Relaxed structures from a DFT study of one Bi atom on free-standing monolayer 1H-WS2 with two S vacancies, one in each face and as close as they can be

They can include metastable forms and reference structures, such as a clean host or a free molecule. Learned potentials proposed many of the starting structures, and made any amorphous part.

A slab (BiS52W27, net moment 1 μB), relaxed in r2SCAN+rVV10:
80
Lattice="14.2655 8.2362 0 -14.2655 8.2362 0 0 0 17" pbc="T T F"
S -4.74 2.757 6.523
S 4.737 2.757 6.523
S -9.557 5.539 6.545
S -6.357 5.517 6.516
S -3.166 5.498 6.511
S -0.001 5.482 6.53
S 3.164 5.498 6.512
S 6.354 5.517 6.516
S 9.554 5.539 6.545
S -7.968 8.263 6.524
S -4.768 8.26 6.507
S -1.589 8.254 6.506
S 1.586 8.254 6.506
S 4.766 8.26 6.507
S 7.966 8.263 6.524
S -6.341 11.011 6.515
S -3.165 11.022 6.514
S -0.001 11.015 6.514
S 3.162 11.022 6.514
S 6.338 11.011 6.515
S -1.537 2.686 6.575
S 1.534 2.685 6.576
S -11.231 8.261 6.59
S 11.228 8.261 6.59
S -1.536 13.827 6.587
S 1.534 13.827 6.587
W -6.339 3.684 8.077
W -3.164 3.676 8.087
W -0.001 3.666 8.128
W 3.162 3.676 8.087
W 6.336 3.684 8.077
W -11.139 6.437 8.142
W -7.943 6.433 8.087
W -4.759 6.427 8.069
W -1.588 6.424 8.075
W 1.585 6.424 8.075
W 4.757 6.427 8.069
W 7.94 6.433 8.087
W 11.136 6.437 8.142
W -9.548 9.177 8.097
W -6.356 9.175 8.073
W -3.175 9.176 8.067
W -0.001 9.171 8.068
W 3.172 9.176 8.067
W 6.354 9.175 8.073
W 9.545 9.177 8.097
W -4.75 11.924 8.083
W -1.577 11.921 8.087
W 1.575 11.921 8.087
W 4.748 11.924 8.083
W -1.455 0.917 8.189
W 1.453 0.917 8.19
W -0.001 14.716 8.212
S -4.755 2.773 9.645
S 4.752 2.773 9.645
S -6.343 5.517 9.637
S -3.175 5.517 9.638
S 3.173 5.517 9.638
S 6.34 5.517 9.637
S -7.941 8.265 9.645
S -4.763 8.26 9.629
S -1.59 8.26 9.63
S 1.588 8.26 9.63
S 4.76 8.26 9.629
S 7.939 8.265 9.645
S -6.344 11.004 9.637
S -3.171 10.997 9.64
S -0.001 10.988 9.641
S 3.168 10.997 9.64
S 6.342 11.004 9.637
S -1.592 2.771 9.691
S 1.59 2.771 9.691
S -9.511 5.509 9.662
S -0.001 5.531 9.653
S 9.508 5.509 9.662
S -11.144 8.278 9.695
S 11.142 8.278 9.695
S -1.569 13.717 9.71
S 1.567 13.717 9.71
Bi 0 16.46 10.494

A slab (BiS52W27, net moment 1 μB), relaxed in r2SCAN+rVV10:
80
Lattice="14.2655 8.2362 0 -14.2655 8.2362 0 0 0 17" pbc="T T F"
S 0.727 15.246 5.917
S -3.148 5.441 7.439
S -6.334 5.462 7.41
S 3.17 5.457 7.448
S 6.357 5.465 7.446
S -7.899 8.221 7.42
S 4.745 8.208 7.427
S 7.938 8.198 7.433
S -11.099 8.273 7.403
S 9.524 10.937 7.42
S -9.493 10.981 7.444
S 3.109 10.985 7.434
S 6.314 10.961 7.42
S 4.713 13.716 7.386
S -1.525 2.639 7.46
S 1.581 2.699 7.459
S 0.006 5.428 7.468
S 11.155 8.138 7.494
S -4.727 8.211 7.451
S -1.576 8.208 7.476
S 1.567 8.204 7.462
S -6.305 10.966 7.468
S -3.121 10.981 7.538
S -0.019 10.998 7.52
S -4.701 13.692 7.509
S -1.439 13.756 7.694
W 0.564 15.183 8.043
W -11.077 6.473 8.928
W -3.155 3.6 8.991
W 0.018 3.587 9.036
W 3.181 3.634 9.022
W -7.934 6.376 8.966
W -4.751 6.359 8.992
W -1.58 6.359 9.019
W 1.591 6.364 9.019
W 4.757 6.383 9.001
W 7.928 6.383 9.018
W -9.479 9.141 8.986
W -6.325 9.115 9.008
W -3.164 9.105 9.048
W 3.17 9.132 8.995
W 6.335 9.126 8.981
W 9.519 9.118 8.993
W 12.718 9.073 9.027
W -12.622 9.151 9.047
W -7.911 11.876 9.016
W 4.706 11.897 8.97
W 7.921 11.868 8.97
W -0.002 9.116 9.051
W 1.558 11.821 9.062
W -4.747 11.862 9.069
W -3.163 14.609 9.125
W -1.576 11.859 9.178
S 1.304 13.897 10.063
S -6.357 5.451 10.537
S -7.916 8.188 10.547
S 6.314 10.973 10.523
S 9.502 10.954 10.541
S 4.713 13.723 10.538
S -1.582 2.661 10.58
S 1.605 2.72 10.639
S -3.174 5.427 10.56
S 0.004 5.442 10.579
S 3.184 5.466 10.578
S 6.337 5.474 10.573
S 9.462 5.463 10.627
S -11.052 8.214 10.578
S -4.763 8.17 10.577
S -1.581 8.172 10.604
S 1.605 8.195 10.579
S 4.76 8.221 10.555
S 7.92 8.229 10.558
S 11.098 8.241 10.605
S -6.353 10.933 10.593
S -9.49 10.954 10.571
S 3.156 10.964 10.575
S -3.207 10.898 10.658
S 0.021 10.918 10.667
S -1.709 13.634 10.802
Bi -0.016 16.147 11.083

A slab (BiS52W27, net moment 1 μB), relaxed in r2SCAN+rVV10:
80
Lattice="14.2655 8.2362 0 -14.2655 8.2362 0 0 0 17" pbc="T T F"
S -1.553 2.671 6.591
S 1.611 2.671 6.602
S -3.152 5.444 6.579
S 0.021 5.441 6.58
S -6.35 5.451 6.59
S 3.189 5.455 6.57
S 6.359 5.457 6.566
S -11.129 8.108 6.648
S -7.924 8.185 6.589
S -4.735 8.195 6.579
S -1.553 8.214 6.581
S 1.604 8.222 6.581
S 4.76 8.231 6.581
S 7.939 8.21 6.58
S 11.13 8.189 6.585
S -9.499 10.919 6.579
S -6.316 10.939 6.572
S 9.523 10.944 6.59
S -3.123 10.953 6.596
S 0.069 11.032 6.639
S 3.135 11.043 6.642
S 6.321 10.972 6.609
S -4.712 13.689 6.58
S -1.471 13.679 6.64
S 4.667 13.696 6.655
S 0.08 16.342 6.693
W -3.146 3.614 8.145
W 3.196 3.625 8.139
W -4.742 6.362 8.141
W -1.564 6.37 8.137
W 1.607 6.375 8.135
W 4.772 6.38 8.129
W 7.946 6.369 8.132
W -6.323 9.11 8.14
W -3.147 9.112 8.144
W 6.351 9.124 8.149
W 9.53 9.109 8.146
W -7.907 11.857 8.129
W -4.732 11.856 8.141
W 0.036 3.609 8.151
W -7.927 6.369 8.166
W -12.644 9.103 8.215
W -9.498 9.099 8.16
W 0.029 9.13 8.154
W 3.174 9.138 8.156
W 12.709 9.075 8.153
W -1.551 11.859 8.19
W 4.742 11.879 8.203
W 7.933 11.862 8.156
W -3.128 14.594 8.159
W 1.596 11.953 8.251
W 0.043 14.556 8.271
W 3.117 14.582 8.27
S -1.55 2.69 9.707
S 1.622 2.741 9.729
S -6.323 5.456 9.715
S -3.148 5.451 9.7
S 0.022 5.457 9.698
S 3.195 5.463 9.695
S 6.357 5.456 9.689
S -7.901 8.204 9.714
S -4.737 8.194 9.702
S -1.562 8.197 9.704
S 1.603 8.196 9.707
S 4.766 8.203 9.704
S 7.94 8.194 9.702
S 11.115 8.182 9.714
S -9.482 10.95 9.703
S -6.325 10.945 9.696
S -3.166 10.931 9.719
S 6.359 10.942 9.729
S 9.53 10.941 9.707
S -4.742 13.687 9.7
S -11.056 8.191 9.783
S 0.033 10.936 9.758
S 3.158 10.946 9.762
S -1.593 13.674 9.773
S 4.769 13.71 9.772
S 1.592 13.703 9.875
Bi 0.048 16.425 10.434

A slab (BiS52W27, net moment 1 μB), relaxed in r2SCAN+rVV10:
80
Lattice="14.2655 8.2362 0 -14.2655 8.2362 0 0 0 17" pbc="T T F"
S 4.734 2.732 6.525
S -0.002 5.446 6.537
S -6.35 5.494 6.508
S -3.164 5.48 6.51
S 3.156 5.455 6.52
S 6.351 5.486 6.518
S -7.954 8.239 6.516
S -4.758 8.245 6.507
S -1.585 8.232 6.511
S 1.582 8.22 6.511
S 4.758 8.223 6.507
S 7.954 8.232 6.52
S -6.334 10.992 6.518
S -3.152 11.011 6.523
S -0.003 10.995 6.519
S 3.164 10.988 6.509
S 6.337 10.979 6.508
S 9.519 10.972 6.516
S 4.723 13.742 6.532
S 1.519 2.632 6.584
S -1.547 2.67 6.579
S 9.559 5.518 6.55
S -11.212 8.232 6.579
S 11.205 8.239 6.592
S -1.521 13.83 6.592
S 1.542 13.796 6.575
W -0.016 3.629 8.134
W 3.152 3.63 8.094
W -6.343 3.66 8.069
W -3.175 3.657 8.084
W -7.935 6.407 8.078
W -4.757 6.408 8.066
W -1.588 6.4 8.078
W 1.581 6.39 8.082
W 4.751 6.391 8.073
W 7.937 6.407 8.087
W 11.133 6.431 8.146
W -9.535 9.146 8.091
W 0.001 9.148 8.073
W 3.171 9.145 8.067
W 6.346 9.145 8.069
W -6.348 9.153 8.072
W -3.167 9.16 8.072
W 9.528 9.157 8.092
W -7.929 11.892 8.08
W -4.745 11.906 8.088
W -1.566 11.916 8.096
W 1.583 11.894 8.084
W 4.751 11.894 8.075
W 3.145 14.642 8.13
W -1.514 0.91 8.208
W -12.802 9.06 8.182
W 0.049 14.727 8.199
S -4.766 2.753 9.641
S -6.34 5.493 9.631
S -3.18 5.497 9.637
S 3.167 5.476 9.643
S 6.339 5.487 9.64
S -7.931 8.237 9.641
S -4.757 8.24 9.629
S -1.587 8.237 9.634
S 1.588 8.231 9.634
S 4.756 8.227 9.629
S 7.928 8.24 9.643
S -9.514 10.975 9.646
S -6.341 10.979 9.64
S -3.16 10.985 9.645
S 0.005 10.971 9.643
S 3.173 10.969 9.637
S 6.34 10.976 9.631
S 1.569 2.702 9.687
S -1.621 2.76 9.705
S -0.005 5.498 9.657
S 9.51 5.49 9.665
S -11.121 8.237 9.686
S 11.102 8.267 9.708
S -1.545 13.736 9.703
S 1.587 13.695 9.699
S 4.765 13.715 9.654
Bi 14.233 8.227 10.493
